CdInAsS (R3m)

CdInAsS was derived from CdInPS (R3m; itself a constructed crystal) by replacing P by As.

r2SCAN: meta-GGA DFT (VASP), gave the structure
HSE06: hybrid DFT (PySCF), at the r2SCAN geometry
PBEsol: plane-wave DFT (Quantum ESPRESSO), relaxed for itself
PET-OMAD-S: machine-learned potential, relaxed for itself

Computing times, on virtual CPUs of a shared Intel Xeon server
Method | k-points | One run
r2SCAN (VASP) | 8×8×8 | not given
PBEsol (Quantum ESPRESSO) | 8×8×8 | 8.2 min on 1 CPU
mBJ (VASP) | 8×8×8 | not given
r2SCAN0 (VASP) | 4×4×4 | not given
HSE06 (PySCF) | 4×4×4 | not given
PET-OMAD-S | n/a | under 1 s on 1 CPU
One run is the wall time to compute the 4-atom cell from scratch, at fixed geometry with those k-points, plus any analysis of its bands, orbitals and charges, which differs between methods. Semilocal runs correct the energies, forces and stresses of r2SCAN0 (VASP) for a coarse k-mesh, and a single run's time leaves them out.

The formation energy's elemental references include the S8 molecule.

Property | Method and value
Band gap (eV) | r2SCAN gives 0.52, HSE06 gives 0.66, PBEsol gives 0.02
Formation energy (eV/atom) | r2SCAN gives −0.577, PBEsol gives −0.395, PET-OMAD-S gives −0.398
Volume per atom (Å³) | r2SCAN gives 27.06, PBEsol gives 26.51, PET-OMAD-S gives 26.59
Bulk modulus (GPa) | PBEsol gives 58, PET-OMAD-S gives 56
Harmonic-mean electron mass (m_e) | r2SCAN gives 0.057
Harmonic-mean hole mass (m_e) | r2SCAN gives 0.12
Shear modulus (GPa) | PBEsol gives 22, PET-OMAD-S gives 21

In r2SCAN the gap is direct; the valence edge is mainly As p; the conduction edge is mainly Cd s, As s and In s. r2SCAN0 typically makes a semiconductor's gap 0.7 eV too wide. The hybrid r2SCAN0 in the program VASP disagrees on the band gap, giving 1.87 eV. mBJ in the program VASP disagrees on the band gap, giving 1.20 eV.

At 0 K, r2SCAN finds no imaginary vibration at the zone centre.

Trigonal, R3m (No. 160, hexagonal axes), with a = 4.252 Å, c = 20.740 Å
As 3a (0, 0, 0.1238)
S 3a (0, 0, 0.6213)
Cd 3a (0, 0, 0.9972)
In 3a (0, 0, 0.4987)

Cd has 1 As at 2.63 and 3 S at 2.61 Å; In has 3 As at 2.60 and 1 S at 2.54 Å.